Relaxed point defects in InGeO3 (P-31m)

Each is one defect in a periodic cell, named by the atoms that it adds and removes. Nearby atoms may have rearranged, and its site needn't be the most stable one. Unless it was free, the lattice is the bulk crystal's, which may come from another functional.

One O vacancy (Ge16In16O47), relaxed in r2SCAN:
79
Lattice="5.3161 9.2078 0 5.3161 -9.2078 0 0 0 -11.9182" pbc="T T T"
In 5.319 -6.14 -11.883
In 5.326 -3.068 -11.9
In 8 -1.532 -11.862
In 8 1.532 -11.862
In 5.326 3.068 -11.9
In 5.319 6.14 -11.883
O 4.515 -7.765 -10.738
O 4.352 -4.589 -10.719
O 7.138 -3.161 -10.717
O 1.835 -3.109 -10.728
O 4.442 -1.445 -10.734
O 6.991 0 -10.71
O 4.442 1.445 -10.734
O 1.835 3.109 -10.728
O 7.138 3.161 -10.717
O 4.352 4.589 -10.719
O 4.515 7.765 -10.738
Ge 0.239 0 -10.279
Ge 2.666 -4.583 -10.129
Ge 5.308 0 -10.125
Ge 2.666 4.583 -10.129
Ge 0.017 0 -7.783
Ge 2.665 -4.595 -7.707
Ge 5.318 0 -7.703
Ge 2.665 4.595 -7.707
O 3.51 -6.055 -7.129
O 6.296 -4.602 -7.12
O 3.511 -3.139 -7.115
O 0.853 -1.455 -7.108
O 6.161 -1.462 -7.125
O 3.633 0 -7.121
O 8.966 0 -7.128
O 0.853 1.455 -7.108
O 6.161 1.462 -7.125
O 3.511 3.139 -7.115
O 6.296 4.602 -7.12
O 3.51 6.055 -7.129
In 5.327 -6.144 -5.952
In 7.99 -1.531 -5.968
In 7.99 1.531 -5.968
In 5.327 6.144 -5.952
In 5.325 -3.07 -5.938
In 2.659 -1.533 -5.937
In 2.659 1.533 -5.937
In 5.325 3.07 -5.938
O 4.475 -7.743 -4.765
O 4.354 -4.609 -4.768
O 1.825 -3.152 -4.763
O 7.145 -3.136 -4.774
O 4.482 -1.457 -4.764
O 7.013 0 -4.783
O 4.482 1.457 -4.764
O 7.145 3.136 -4.774
O 1.825 3.152 -4.763
O 4.354 4.609 -4.768
O 4.475 7.743 -4.765
O 1.697 0 -4.746
Ge 2.668 -4.612 -4.178
Ge 0 0 -4.196
Ge 5.335 0 -4.184
Ge 2.668 4.612 -4.178
Ge 2.666 -4.609 -1.751
Ge 5.359 0 -1.757
Ge 10.615 0 -1.774
Ge 2.666 4.609 -1.751
O 3.509 -3.142 -1.162
O 0.851 -1.446 -1.161
O 3.647 0 -1.202
O 8.943 0 -1.161
O 0.851 1.446 -1.161
O 3.509 3.142 -1.162
O 3.507 -6.062 -1.144
O 6.299 -4.612 -1.147
O 6.179 -1.457 -1.134
O 6.179 1.457 -1.134
O 6.299 4.612 -1.147
O 3.507 6.062 -1.144
In 2.662 -1.52 -0.029
In 2.662 1.52 -0.029
